Relaxed structures from a DFT study of an adlayer of atomic Cl on Ni/Si-terminated NiSi(111)

They can include metastable forms and reference structures, such as a clean host or a free molecule. Learned potentials proposed many of the starting structures, and made any amorphous part.

A slab (Cl6Ni42Si48), relaxed in rev-vdW-DF2 with the first 51 atoms held:
96
Lattice="12.2077 0 0 -3.6401 9.4845 0 0 0 25" pbc="T T F"
Si 10.925 0.632 6
Si 5.643 3.794 6
Si 0.36 6.955 6
Ni 10.224 2.833 6.214
Ni 4.942 5.995 6.214
Ni -0.341 9.156 6.214
Si 5.426 0.475 6.349
Si 0.144 3.637 6.349
Si 7.069 6.798 6.349
Si 1.746 1.488 6.425
Si 8.671 4.65 6.425
Si 3.389 7.811 6.425
Ni 3.874 2.291 6.56
Ni -1.409 5.453 6.56
Ni 5.516 8.614 6.56
Si 8.455 1.331 6.774
Si 3.172 4.492 6.774
Si -2.11 7.654 6.774
Ni 6.365 2.25 7.511
Ni 1.083 5.412 7.511
Ni 8.008 8.573 7.511
Ni -0.119 1.743 7.78
Ni 6.806 4.905 7.78
Ni 1.523 8.066 7.78
Si 9.998 2.662 8.517
Si 4.716 5.824 8.517
Si -0.567 8.985 8.517
Ni 2.372 1.702 8.731
Ni 9.297 4.863 8.731
Ni 4.015 8.025 8.731
Si 6.102 0.357 8.942
Si 4.499 2.505 8.866
Si 0.82 3.518 8.942
Si -0.783 5.667 8.866
Si 7.745 6.68 8.942
Si 6.142 8.828 8.866
Ni 8.229 1.16 9.077
Ni 2.947 4.321 9.077
Ni -2.336 7.483 9.077
Si 0.603 0.2 9.291
Si 7.528 3.361 9.291
Si 2.246 6.522 9.291
Ni 10.721 1.119 10.028
Ni 5.438 4.28 10.028
Ni 0.156 7.441 10.028
Ni 4.236 0.612 10.296
Ni -1.046 3.773 10.296
Ni 5.879 6.934 10.296
Si 2.147 1.531 11.033
Si 9.072 4.692 11.033
Si 3.789 7.854 11.033
Ni 6.728 0.591 11.229
Ni 1.445 3.752 11.229
Ni 8.37 6.914 11.228
Si 8.866 1.374 11.429
Si 5.174 2.393 11.409
Si 3.583 4.535 11.429
Si -0.109 5.554 11.409
Si -1.699 7.697 11.429
Si 6.816 8.716 11.409
Ni 0.395 0.048 11.619
Ni 7.32 3.21 11.62
Ni 2.038 6.371 11.619
Si -0.321 2.238 11.772
Si 6.604 5.399 11.772
Si 1.321 8.561 11.772
Ni 9.749 3.147 12.653
Ni 4.467 6.309 12.653
Ni -0.816 9.47 12.653
Ni 3.292 2.582 12.814
Ni -1.99 5.743 12.814
Ni 4.935 8.904 12.814
Si 6.574 0.301 13.576
Ni 5.737 2.478 13.603
Si 1.291 3.463 13.576
Ni 0.455 5.639 13.603
Si 8.217 6.624 13.576
Ni 7.38 8.801 13.603
Ni -0.47 1.822 13.934
Ni 6.456 4.983 13.934
Ni 1.173 8.145 13.934
Si 9.53 1.143 14.003
Si 4.248 4.305 14.003
Si -1.035 7.466 14.003
Si 7.873 2.934 14.059
Si 2.591 6.096 14.059
Si -2.692 9.257 14.059
Si 4.205 0.934 14.258
Si -1.078 4.096 14.259
Si 5.848 7.257 14.258
Cl 0.712 0.974 15.885
Cl 7.638 4.133 15.886
Cl 2.355 7.296 15.885
Cl 4.033 1.066 16.335
Cl -1.25 4.228 16.336
Cl 5.675 7.388 16.335

A slab (Cl8Ni42Si48), relaxed in rev-vdW-DF2 with the first 51 atoms held:
98
Lattice="12.2077 0 0 -3.6401 9.4845 0 0 0 25" pbc="T T F"
Si 10.925 0.632 6
Si 5.643 3.794 6
Si 0.36 6.955 6
Ni 10.224 2.833 6.214
Ni 4.942 5.995 6.214
Ni -0.341 9.156 6.214
Si 5.426 0.475 6.349
Si 0.144 3.637 6.349
Si 7.069 6.798 6.349
Si 1.746 1.488 6.425
Si 8.671 4.65 6.425
Si 3.389 7.811 6.425
Ni 3.874 2.291 6.56
Ni -1.409 5.453 6.56
Ni 5.516 8.614 6.56
Si 8.455 1.331 6.774
Si 3.172 4.492 6.774
Si -2.11 7.654 6.774
Ni 6.365 2.25 7.511
Ni 1.083 5.412 7.511
Ni 8.008 8.573 7.511
Ni -0.119 1.743 7.78
Ni 6.806 4.905 7.78
Ni 1.523 8.066 7.78
Si 9.998 2.662 8.517
Si 4.716 5.824 8.517
Si -0.567 8.985 8.517
Ni 2.372 1.702 8.731
Ni 9.297 4.863 8.731
Ni 4.015 8.025 8.731
Si 6.102 0.357 8.942
Si 4.499 2.505 8.866
Si 0.82 3.518 8.942
Si -0.783 5.667 8.866
Si 7.745 6.68 8.942
Si 6.142 8.828 8.866
Ni 8.229 1.16 9.077
Ni 2.947 4.321 9.077
Ni -2.336 7.483 9.077
Si 0.603 0.2 9.291
Si 7.528 3.361 9.291
Si 2.246 6.522 9.291
Ni 10.721 1.119 10.028
Ni 5.438 4.28 10.028
Ni 0.156 7.441 10.028
Ni 4.236 0.612 10.296
Ni -1.046 3.773 10.296
Ni 5.879 6.934 10.296
Si 2.147 1.531 11.033
Si 9.072 4.692 11.033
Si 3.789 7.854 11.033
Ni 1.441 3.745 11.187
Ni 8.367 6.929 11.229
Ni 6.704 0.589 11.272
Si 8.848 1.392 11.416
Si 5.157 2.398 11.397
Si 3.573 4.529 11.419
Si -1.705 7.704 11.418
Si 6.795 8.73 11.399
Si -0.122 5.556 11.456
Ni 2.036 6.324 11.537
Ni 0.388 0.053 11.586
Ni 7.318 3.212 11.574
Si -0.317 2.25 11.764
Si 6.622 5.408 11.763
Si 1.311 8.535 11.778
Ni 4.44 6.254 12.727
Ni -0.87 9.436 12.747
Ni 3.284 2.628 12.832
Ni 9.7 3.108 12.78
Ni 4.941 8.953 12.831
Ni -1.99 5.789 12.862
Si 1.289 3.537 13.534
Si 6.554 0.246 13.636
Ni 5.767 2.466 13.557
Ni 0.496 5.723 13.64
Si 8.216 6.667 13.571
Ni 7.368 8.818 13.58
Ni -0.477 1.883 13.905
Ni 6.447 5.05 13.919
Si 2.547 6.611 13.874
Si 7.814 3.165 14.013
Ni 1.081 8.259 13.95
Si -2.764 9.445 13.996
Si 4.287 4.252 14.095
Si 9.547 1.101 14.155
Si -1.063 7.422 14.204
Si 4.183 1.015 14.266
Si -1.06 4.153 14.278
Si 5.808 7.303 14.271
Cl 0.672 1.125 15.851
Cl 7.545 4.265 15.906
Cl 3.682 4.379 16.107
Cl 9.116 1.166 16.217
Cl 4.062 0.971 16.337
Cl -1.221 4.154 16.344
Cl 5.466 7.328 16.314
Cl -1.51 7.488 16.267

A slab (Cl8Ni42Si48), relaxed in rev-vdW-DF2 with the first 51 atoms held:
98
Lattice="12.2077 0 0 -3.6401 9.4845 0 0 0 25" pbc="T T F"
Si 10.925 0.632 6
Si 5.643 3.794 6
Si 0.36 6.955 6
Ni 10.224 2.833 6.214
Ni 4.942 5.995 6.214
Ni -0.341 9.156 6.214
Si 5.426 0.475 6.349
Si 0.144 3.637 6.349
Si 7.069 6.798 6.349
Si 1.746 1.488 6.425
Si 8.671 4.65 6.425
Si 3.389 7.811 6.425
Ni 3.874 2.291 6.56
Ni -1.409 5.453 6.56
Ni 5.516 8.614 6.56
Si 8.455 1.331 6.774
Si 3.172 4.492 6.774
Si -2.11 7.654 6.774
Ni 6.365 2.25 7.511
Ni 1.083 5.412 7.511
Ni 8.008 8.573 7.511
Ni -0.119 1.743 7.78
Ni 6.806 4.905 7.78
Ni 1.523 8.066 7.78
Si 9.998 2.662 8.517
Si 4.716 5.824 8.517
Si -0.567 8.985 8.517
Ni 2.372 1.702 8.731
Ni 9.297 4.863 8.731
Ni 4.015 8.025 8.731
Si 6.102 0.357 8.942
Si 4.499 2.505 8.866
Si 0.82 3.518 8.942
Si -0.783 5.667 8.866
Si 7.745 6.68 8.942
Si 6.142 8.828 8.866
Ni 8.229 1.16 9.077
Ni 2.947 4.321 9.077
Ni -2.336 7.483 9.077
Si 0.603 0.2 9.291
Si 7.528 3.361 9.291
Si 2.246 6.522 9.291
Ni 10.721 1.119 10.028
Ni 5.438 4.28 10.028
Ni 0.156 7.441 10.028
Ni 4.236 0.612 10.296
Ni -1.046 3.773 10.296
Ni 5.879 6.934 10.296
Si 2.147 1.531 11.033
Si 9.072 4.692 11.033
Si 3.789 7.854 11.033
Ni 6.725 0.593 11.22
Ni 1.435 3.765 11.233
Ni 8.365 6.924 11.23
Si 8.853 1.388 11.409
Si 5.168 2.395 11.413
Si 3.578 4.542 11.421
Si -0.127 5.567 11.395
Si -1.713 7.712 11.417
Si 6.792 8.723 11.405
Ni 0.385 0.043 11.575
Ni 7.313 3.217 11.589
Ni 2.038 6.381 11.613
Si -0.327 2.239 11.767
Si 6.606 5.41 11.774
Si 1.324 8.568 11.772
Ni 4.46 6.315 12.655
Ni 3.283 2.575 12.814
Ni 9.696 3.104 12.757
Ni -1.984 5.78 12.844
Ni 4.937 8.948 12.848
Ni -0.859 9.41 12.787
Si 6.6 0.375 13.574
Ni 5.711 2.517 13.608
Si 1.27 3.434 13.564
Ni 0.476 5.621 13.558
Si 8.227 6.657 13.569
Ni 7.386 8.811 13.577
Ni -0.511 1.856 13.915
Ni 6.425 5.03 13.932
Ni 1.24 8.154 13.926
Si 7.807 3.095 13.998
Si 4.224 4.322 13.983
Si -2.752 9.48 14.006
Si 2.582 6.107 14.075
Si -0.972 7.407 14.13
Si 9.515 1.087 14.178
Si 4.218 0.937 14.273
Si -1.086 4.127 14.27
Si 5.835 7.288 14.26
Cl 0.639 1.049 15.911
Cl 7.608 4.226 15.873
Cl 2.32 7.321 15.891
Cl 9.123 1.096 16.25
Cl -1.375 7.492 16.196
Cl 4.056 1.16 16.335
Cl -1.229 4.145 16.339
Cl 5.643 7.215 16.331

A slab (Cl8Ni42Si48), relaxed in rev-vdW-DF2 with the first 51 atoms held:
98
Lattice="12.2077 0 0 -3.6401 9.4845 0 0 0 25" pbc="T T F"
Si 10.925 0.632 6
Si 5.643 3.794 6
Si 0.36 6.955 6
Ni 10.224 2.833 6.214
Ni 4.942 5.995 6.214
Ni -0.341 9.156 6.214
Si 5.426 0.475 6.349
Si 0.144 3.637 6.349
Si 7.069 6.798 6.349
Si 1.746 1.488 6.425
Si 8.671 4.65 6.425
Si 3.389 7.811 6.425
Ni 3.874 2.291 6.56
Ni -1.409 5.453 6.56
Ni 5.516 8.614 6.56
Si 8.455 1.331 6.774
Si 3.172 4.492 6.774
Si -2.11 7.654 6.774
Ni 6.365 2.25 7.511
Ni 1.083 5.412 7.511
Ni 8.008 8.573 7.511
Ni -0.119 1.743 7.78
Ni 6.806 4.905 7.78
Ni 1.523 8.066 7.78
Si 9.998 2.662 8.517
Si 4.716 5.824 8.517
Si -0.567 8.985 8.517
Ni 2.372 1.702 8.731
Ni 9.297 4.863 8.731
Ni 4.015 8.025 8.731
Si 6.102 0.357 8.942
Si 4.499 2.505 8.866
Si 0.82 3.518 8.942
Si -0.783 5.667 8.866
Si 7.745 6.68 8.942
Si 6.142 8.828 8.866
Ni 8.229 1.16 9.077
Ni 2.947 4.321 9.077
Ni -2.336 7.483 9.077
Si 0.603 0.2 9.291
Si 7.528 3.361 9.291
Si 2.246 6.522 9.291
Ni 10.721 1.119 10.028
Ni 5.438 4.28 10.028
Ni 0.156 7.441 10.028
Ni 4.236 0.612 10.296
Ni -1.046 3.773 10.296
Ni 5.879 6.934 10.296
Si 2.147 1.531 11.033
Si 9.072 4.692 11.033
Si 3.789 7.854 11.033
Ni 1.44 3.746 11.186
Ni 8.367 6.93 11.229
Ni 6.703 0.589 11.272
Si 8.848 1.393 11.416
Si 5.156 2.398 11.397
Si 3.573 4.529 11.418
Si -1.705 7.704 11.418
Si 6.795 8.73 11.4
Si -0.124 5.556 11.457
Ni 2.035 6.324 11.538
Ni 0.388 0.053 11.586
Ni 7.318 3.211 11.573
Si -0.318 2.25 11.764
Si 6.623 5.408 11.764
Si 1.311 8.534 11.778
Ni 4.438 6.255 12.726
Ni -0.872 9.437 12.748
Ni 3.283 2.628 12.833
Ni 9.697 3.109 12.782
Ni 4.939 8.955 12.831
Ni -1.991 5.79 12.864
Si 1.287 3.538 13.533
Si 6.552 0.249 13.636
Ni 5.767 2.469 13.558
Ni 0.496 5.726 13.641
Si 8.213 6.666 13.571
Ni 7.368 8.819 13.583
Ni -0.48 1.887 13.906
Ni 6.442 5.055 13.92
Si 2.546 6.616 13.872
Si 7.813 3.176 14.014
Ni 1.078 8.261 13.951
Si -2.764 9.452 13.995
Si 4.284 4.253 14.095
Si 9.546 1.103 14.155
Si -1.065 7.424 14.206
Si 4.182 1.018 14.267
Si -1.062 4.155 14.279
Si 5.802 7.307 14.272
Cl 0.674 1.133 15.85
Cl 7.54 4.275 15.909
Cl 3.676 4.378 16.106
Cl 9.107 1.173 16.215
Cl 4.063 0.968 16.339
Cl -1.222 4.158 16.345
Cl 5.448 7.336 16.312
Cl -1.526 7.491 16.265

A slab (Cl8Ni42Si48), relaxed in rev-vdW-DF2 with the first 51 atoms held:
98
Lattice="12.2077 0 0 -3.6401 9.4845 0 0 0 25" pbc="T T F"
Si 10.925 0.632 6
Si 5.643 3.794 6
Si 0.36 6.955 6
Ni 10.224 2.833 6.214
Ni 4.942 5.995 6.214
Ni -0.341 9.156 6.214
Si 5.426 0.475 6.349
Si 0.144 3.637 6.349
Si 7.069 6.798 6.349
Si 1.746 1.488 6.425
Si 8.671 4.65 6.425
Si 3.389 7.811 6.425
Ni 3.874 2.291 6.56
Ni -1.409 5.453 6.56
Ni 5.516 8.614 6.56
Si 8.455 1.331 6.774
Si 3.172 4.492 6.774
Si -2.11 7.654 6.774
Ni 6.365 2.25 7.511
Ni 1.083 5.412 7.511
Ni 8.008 8.573 7.511
Ni -0.119 1.743 7.78
Ni 6.806 4.905 7.78
Ni 1.523 8.066 7.78
Si 9.998 2.662 8.517
Si 4.716 5.824 8.517
Si -0.567 8.985 8.517
Ni 2.372 1.702 8.731
Ni 9.297 4.863 8.731
Ni 4.015 8.025 8.731
Si 6.102 0.357 8.942
Si 4.499 2.505 8.866
Si 0.82 3.518 8.942
Si -0.783 5.667 8.866
Si 7.745 6.68 8.942
Si 6.142 8.828 8.866
Ni 8.229 1.16 9.077
Ni 2.947 4.321 9.077
Ni -2.336 7.483 9.077
Si 0.603 0.2 9.291
Si 7.528 3.361 9.291
Si 2.246 6.522 9.291
Ni 10.721 1.119 10.028
Ni 5.438 4.28 10.028
Ni 0.156 7.441 10.028
Ni 4.236 0.612 10.296
Ni -1.046 3.773 10.296
Ni 5.879 6.934 10.296
Si 2.147 1.531 11.033
Si 9.072 4.692 11.033
Si 3.789 7.854 11.033
Ni 1.444 3.742 11.195
Ni 8.375 6.918 11.216
Ni 6.68 0.579 11.312
Si 8.838 1.365 11.416
Si 5.165 2.398 11.384
Si 3.578 4.521 11.424
Si -1.701 7.7 11.41
Si 6.801 8.721 11.409
Si -0.121 5.552 11.452
Ni 2.04 6.302 11.531
Ni 0.384 0.051 11.595
Ni 7.325 3.215 11.617
Si 6.628 5.404 11.746
Si -0.315 2.248 11.765
Si 1.308 8.514 11.791
Ni 9.758 3.152 12.643
Ni 4.465 6.235 12.733
Ni -0.878 9.439 12.726
Ni 3.286 2.621 12.817
Ni 4.89 8.897 12.823
Ni -1.981 5.782 12.859
Ni 5.77 2.399 13.536
Si 1.294 3.525 13.543
Ni 0.509 5.717 13.634
Si 8.256 6.701 13.57
Ni 7.325 8.83 13.605
Si 2.558 6.673 13.833
Si 9.506 1.158 13.941
Ni -0.514 1.872 13.918
Ni 6.559 4.962 13.892
Si 6.607 0.203 14.046
Si 4.365 4.229 14.042
Ni 1.039 8.259 13.968
Si -2.777 9.384 13.979
Si 7.861 2.905 14.058
Si -1.09 7.407 14.221
Si 4.144 1.017 14.27
Si -1.058 4.145 14.258
Si 5.874 7.222 14.267
Cl 0.609 1.075 15.83
Cl 7.59 4.094 15.879
Cl 3.753 4.461 16.039
Cl 7.053 0.111 16.137
Cl 3.831 1.074 16.314
Cl -1.283 4.064 16.324
Cl 5.786 7.272 16.337
Cl -1.486 7.432 16.294

A slab (Cl10Ni42Si48), relaxed in rev-vdW-DF2 with the first 51 atoms held:
100
Lattice="12.2077 0 0 -3.6401 9.4845 0 0 0 25" pbc="T T F"
Si 10.925 0.632 6
Si 5.643 3.794 6
Si 0.36 6.955 6
Ni 10.224 2.833 6.214
Ni 4.942 5.995 6.214
Ni -0.341 9.156 6.214
Si 5.426 0.475 6.349
Si 0.144 3.637 6.349
Si 7.069 6.798 6.349
Si 1.746 1.488 6.425
Si 8.671 4.65 6.425
Si 3.389 7.811 6.425
Ni 3.874 2.291 6.56
Ni -1.409 5.453 6.56
Ni 5.516 8.614 6.56
Si 8.455 1.331 6.774
Si 3.172 4.492 6.774
Si -2.11 7.654 6.774
Ni 6.365 2.25 7.511
Ni 1.083 5.412 7.511
Ni 8.008 8.573 7.511
Ni -0.119 1.743 7.78
Ni 6.806 4.905 7.78
Ni 1.523 8.066 7.78
Si 9.998 2.662 8.517
Si 4.716 5.824 8.517
Si -0.567 8.985 8.517
Ni 2.372 1.702 8.731
Ni 9.297 4.863 8.731
Ni 4.015 8.025 8.731
Si 6.102 0.357 8.942
Si 4.499 2.505 8.866
Si 0.82 3.518 8.942
Si -0.783 5.667 8.866
Si 7.745 6.68 8.942
Si 6.142 8.828 8.866
Ni 8.229 1.16 9.077
Ni 2.947 4.321 9.077
Ni -2.336 7.483 9.077
Si 0.603 0.2 9.291
Si 7.528 3.361 9.291
Si 2.246 6.522 9.291
Ni 10.721 1.119 10.028
Ni 5.438 4.28 10.028
Ni 0.156 7.441 10.028
Ni 4.236 0.612 10.296
Ni -1.046 3.773 10.296
Ni 5.879 6.934 10.296
Si 2.147 1.531 11.033
Si 9.072 4.692 11.033
Si 3.789 7.854 11.033
Ni 1.452 3.741 11.166
Ni 8.36 6.928 11.214
Ni 6.681 0.569 11.327
Si 8.831 1.367 11.426
Si 5.165 2.398 11.373
Si 3.578 4.531 11.408
Si -1.713 7.702 11.388
Si 6.765 8.73 11.406
Si -0.108 5.548 11.483
Ni 0.368 0.054 11.577
Ni 7.326 3.208 11.619
Ni 2.041 6.313 11.568
Si -0.321 2.251 11.747
Si 6.633 5.403 11.736
Si 1.279 8.527 11.776
Ni 9.727 3.119 12.707
Ni 4.5 6.226 12.739
Ni -0.907 9.457 12.71
Ni 3.287 2.63 12.806
Ni -1.98 5.782 12.852
Ni 4.88 8.942 12.902
Ni 5.756 2.375 13.522
Si 1.274 3.495 13.486
Si 8.267 6.726 13.561
Ni 7.323 8.839 13.565
Ni 0.529 5.751 13.669
Si 2.684 6.945 13.749
Ni -0.499 1.884 13.877
Ni 6.578 4.979 13.883
Ni 0.959 8.311 13.939
Si 7.834 2.91 14.022
Si 4.391 4.215 14.031
Si -2.803 9.441 13.967
Si 6.605 0.235 14.085
Si 9.528 1.118 14.236
Si -1.217 7.481 14.157
Si 4.089 1.047 14.285
Si -1.047 4.15 14.25
Si 5.897 7.234 14.275
Cl 1.671 6.466 15.689
Cl 0.636 1.098 15.81
Cl 7.629 4.129 15.838
Cl 3.966 4.332 16.063
Cl -1.505 7.51 16.247
Cl 3.1 9.45 16.186
Cl 3.743 1.113 16.318
Cl 9.589 1.193 16.334
Cl -1.142 4.218 16.32
Cl 5.714 7.239 16.331

A slab (Cl10Ni42Si48), relaxed in rev-vdW-DF2 with the first 51 atoms held:
100
Lattice="12.2077 0 0 -3.6401 9.4845 0 0 0 25" pbc="T T F"
Si 10.925 0.632 6
Si 5.643 3.794 6
Si 0.36 6.955 6
Ni 10.224 2.833 6.214
Ni 4.942 5.995 6.214
Ni -0.341 9.156 6.214
Si 5.426 0.475 6.349
Si 0.144 3.637 6.349
Si 7.069 6.798 6.349
Si 1.746 1.488 6.425
Si 8.671 4.65 6.425
Si 3.389 7.811 6.425
Ni 3.874 2.291 6.56
Ni -1.409 5.453 6.56
Ni 5.516 8.614 6.56
Si 8.455 1.331 6.774
Si 3.172 4.492 6.774
Si -2.11 7.654 6.774
Ni 6.365 2.25 7.511
Ni 1.083 5.412 7.511
Ni 8.008 8.573 7.511
Ni -0.119 1.743 7.78
Ni 6.806 4.905 7.78
Ni 1.523 8.066 7.78
Si 9.998 2.662 8.517
Si 4.716 5.824 8.517
Si -0.567 8.985 8.517
Ni 2.372 1.702 8.731
Ni 9.297 4.863 8.731
Ni 4.015 8.025 8.731
Si 6.102 0.357 8.942
Si 4.499 2.505 8.866
Si 0.82 3.518 8.942
Si -0.783 5.667 8.866
Si 7.745 6.68 8.942
Si 6.142 8.828 8.866
Ni 8.229 1.16 9.077
Ni 2.947 4.321 9.077
Ni -2.336 7.483 9.077
Si 0.603 0.2 9.291
Si 7.528 3.361 9.291
Si 2.246 6.522 9.291
Ni 10.721 1.119 10.028
Ni 5.438 4.28 10.028
Ni 0.156 7.441 10.028
Ni 4.236 0.612 10.296
Ni -1.046 3.773 10.296
Ni 5.879 6.934 10.296
Si 2.147 1.531 11.033
Si 9.072 4.692 11.033
Si 3.789 7.854 11.033
Ni 1.433 3.751 11.195
Ni 6.686 0.569 11.295
Ni 8.336 6.91 11.251
Si 8.835 1.343 11.414
Si 5.172 2.394 11.363
Si 3.572 4.523 11.405
Si -0.149 5.556 11.434
Si -1.732 7.686 11.386
Si 6.786 8.726 11.4
Ni 2.027 6.296 11.496
Ni 0.388 0.044 11.599
Ni 7.333 3.196 11.615
Si 6.633 5.385 11.745
Si -0.314 2.242 11.751
Si 1.322 8.515 11.801
Ni 9.736 3.086 12.707
Ni 4.52 6.229 12.675
Ni -0.829 9.444 12.656
Ni 3.301 2.625 12.787
Ni -2.035 5.768 12.874
Ni 4.908 8.922 12.873
Ni 5.746 2.406 13.509
Si 1.326 3.507 13.549
Ni 0.545 5.688 13.557
Ni 7.372 8.786 13.551
Si 2.613 6.656 13.756
Ni -0.42 1.836 13.884
Ni 6.602 4.944 13.905
Si 7.845 2.795 13.995
Si 4.365 4.262 13.998
Si -1.072 7.468 14.016
Ni 1.085 8.265 13.992
Si -2.724 9.302 13.972
Si 6.656 0.244 14.122
Si 9.59 1.06 14.206
Si -1.025 4.113 14.229
Si 8.47 6.81 14.19
Si 5.901 7.208 14.246
Si 4.136 1.032 14.257
Cl 0.694 0.953 15.804
Cl 7.496 3.913 15.838
Cl 3.714 4.534 15.977
Cl -0.224 7.579 16.011
Cl 3.078 9.478 16.229
Cl 9.637 1.131 16.301
Cl 3.782 1.347 16.267
Cl -1.159 4.212 16.294
Cl 8.748 6.819 16.296
Cl 5.47 7.246 16.261

A slab (Cl10Ni42Si48), relaxed in rev-vdW-DF2 with the first 51 atoms held:
100
Lattice="12.2077 0 0 -3.6401 9.4845 0 0 0 25" pbc="T T F"
Si 10.925 0.632 6
Si 5.643 3.794 6
Si 0.36 6.955 6
Ni 10.224 2.833 6.214
Ni 4.942 5.995 6.214
Ni -0.341 9.156 6.214
Si 5.426 0.475 6.349
Si 0.144 3.637 6.349
Si 7.069 6.798 6.349
Si 1.746 1.488 6.425
Si 8.671 4.65 6.425
Si 3.389 7.811 6.425
Ni 3.874 2.291 6.56
Ni -1.409 5.453 6.56
Ni 5.516 8.614 6.56
Si 8.455 1.331 6.774
Si 3.172 4.492 6.774
Si -2.11 7.654 6.774
Ni 6.365 2.25 7.511
Ni 1.083 5.412 7.511
Ni 8.008 8.573 7.511
Ni -0.119 1.743 7.78
Ni 6.806 4.905 7.78
Ni 1.523 8.066 7.78
Si 9.998 2.662 8.517
Si 4.716 5.824 8.517
Si -0.567 8.985 8.517
Ni 2.372 1.702 8.731
Ni 9.297 4.863 8.731
Ni 4.015 8.025 8.731
Si 6.102 0.357 8.942
Si 4.499 2.505 8.866
Si 0.82 3.518 8.942
Si -0.783 5.667 8.866
Si 7.745 6.68 8.942
Si 6.142 8.828 8.866
Ni 8.229 1.16 9.077
Ni 2.947 4.321 9.077
Ni -2.336 7.483 9.077
Si 0.603 0.2 9.291
Si 7.528 3.361 9.291
Si 2.246 6.522 9.291
Ni 10.721 1.119 10.028
Ni 5.438 4.28 10.028
Ni 0.156 7.441 10.028
Ni 4.236 0.612 10.296
Ni -1.046 3.773 10.296
Ni 5.879 6.934 10.296
Si 2.147 1.531 11.033
Si 9.072 4.692 11.033
Si 3.789 7.854 11.033
Ni 6.726 0.596 11.221
Ni 1.423 3.762 11.23
Ni 8.33 6.904 11.263
Si 8.857 1.377 11.393
Si 5.145 2.406 11.375
Si 3.556 4.546 11.389
Si -0.163 5.57 11.411
Si -1.74 7.69 11.415
Si 6.807 8.724 11.392
Ni 0.394 0.053 11.602
Ni 7.314 3.214 11.596
Ni 2.018 6.383 11.582
Si 1.32 8.566 11.743
Si -0.333 2.241 11.771
Si 6.595 5.394 11.777
Ni 9.721 3.096 12.721
Ni 4.451 6.252 12.701
Ni -0.833 9.429 12.705
Ni 3.284 2.622 12.823
Ni 4.944 8.925 12.812
Ni -2.051 5.81 12.897
Ni 5.704 2.504 13.521
Si 6.625 0.375 13.571
Si 1.312 3.527 13.582
Ni 0.438 5.666 13.555
Ni 7.362 8.813 13.558
Ni -0.437 1.849 13.92
Ni 6.5 4.968 13.925
Ni 1.228 8.187 13.883
Si 7.824 2.897 13.964
Si 2.551 6.193 13.958
Si -2.734 9.292 13.992
Si 4.233 4.273 14.132
Si 4.224 0.945 14.234
Si 9.542 1.069 14.182
Si 8.392 6.781 14.167
Si 5.86 7.235 14.236
Si -1.005 7.469 14.159
Si -1.088 4.116 14.255
Cl 0.729 0.991 15.825
Cl 2.349 7.325 15.797
Cl 7.406 3.855 15.855
Cl 3.898 4.295 16.209
Cl -0.81 7.561 16.243
Cl 4.181 1.064 16.302
Cl 9.313 1.075 16.272
Cl -1.256 4.146 16.317
Cl 8.51 6.721 16.275
Cl 5.421 7.321 16.252

A slab (Cl10Ni42Si48), relaxed in rev-vdW-DF2 with the first 51 atoms held:
100
Lattice="12.2077 0 0 -3.6401 9.4845 0 0 0 25" pbc="T T F"
Si 10.925 0.632 6
Si 5.643 3.794 6
Si 0.36 6.955 6
Ni 10.224 2.833 6.214
Ni 4.942 5.995 6.214
Ni -0.341 9.156 6.214
Si 5.426 0.475 6.349
Si 0.144 3.637 6.349
Si 7.069 6.798 6.349
Si 1.746 1.488 6.425
Si 8.671 4.65 6.425
Si 3.389 7.811 6.425
Ni 3.874 2.291 6.56
Ni -1.409 5.453 6.56
Ni 5.516 8.614 6.56
Si 8.455 1.331 6.774
Si 3.172 4.492 6.774
Si -2.11 7.654 6.774
Ni 6.365 2.25 7.511
Ni 1.083 5.412 7.511
Ni 8.008 8.573 7.511
Ni -0.119 1.743 7.78
Ni 6.806 4.905 7.78
Ni 1.523 8.066 7.78
Si 9.998 2.662 8.517
Si 4.716 5.824 8.517
Si -0.567 8.985 8.517
Ni 2.372 1.702 8.731
Ni 9.297 4.863 8.731
Ni 4.015 8.025 8.731
Si 6.102 0.357 8.942
Si 4.499 2.505 8.866
Si 0.82 3.518 8.942
Si -0.783 5.667 8.866
Si 7.745 6.68 8.942
Si 6.142 8.828 8.866
Ni 8.229 1.16 9.077
Ni 2.947 4.321 9.077
Ni -2.336 7.483 9.077
Si 0.603 0.2 9.291
Si 7.528 3.361 9.291
Si 2.246 6.522 9.291
Ni 10.721 1.119 10.028
Ni 5.438 4.28 10.028
Ni 0.156 7.441 10.028
Ni 4.236 0.612 10.296
Ni -1.046 3.773 10.296
Ni 5.879 6.934 10.296
Si 2.147 1.531 11.033
Si 9.072 4.692 11.033
Si 3.789 7.854 11.033
Ni 1.452 3.741 11.165
Ni 8.36 6.928 11.214
Ni 6.681 0.57 11.325
Si 8.831 1.367 11.427
Si 5.164 2.398 11.373
Si 3.578 4.531 11.408
Si -1.713 7.702 11.388
Si 6.765 8.73 11.406
Si -0.108 5.548 11.484
Ni 0.367 0.053 11.576
Ni 7.325 3.208 11.618
Ni 2.041 6.312 11.569
Si -0.321 2.251 11.747
Si 6.633 5.403 11.736
Si 1.28 8.527 11.776
Ni 9.726 3.119 12.708
Ni 4.499 6.226 12.74
Ni -0.909 9.457 12.711
Ni 3.286 2.63 12.806
Ni -1.981 5.782 12.853
Ni 4.879 8.943 12.903
Ni 5.755 2.376 13.523
Si 1.273 3.494 13.485
Si 8.265 6.726 13.562
Ni 7.322 8.84 13.566
Ni 0.529 5.75 13.67
Si 2.684 6.946 13.75
Ni -0.501 1.884 13.878
Ni 6.576 4.981 13.883
Ni 0.96 8.313 13.939
Si 7.833 2.913 14.021
Si 4.39 4.215 14.033
Si -2.804 9.44 13.966
Si 6.605 0.237 14.085
Si 9.527 1.12 14.237
Si -1.216 7.481 14.158
Si 4.087 1.048 14.286
Si -1.048 4.149 14.251
Si 5.894 7.235 14.275
Cl 1.671 6.47 15.69
Cl 0.635 1.097 15.808
Cl 7.628 4.132 15.837
Cl 3.963 4.332 16.065
Cl -1.506 7.509 16.248
Cl 3.099 9.454 16.186
Cl 3.74 1.113 16.319
Cl 9.588 1.195 16.335
Cl -1.14 4.218 16.321
Cl 5.71 7.239 16.331
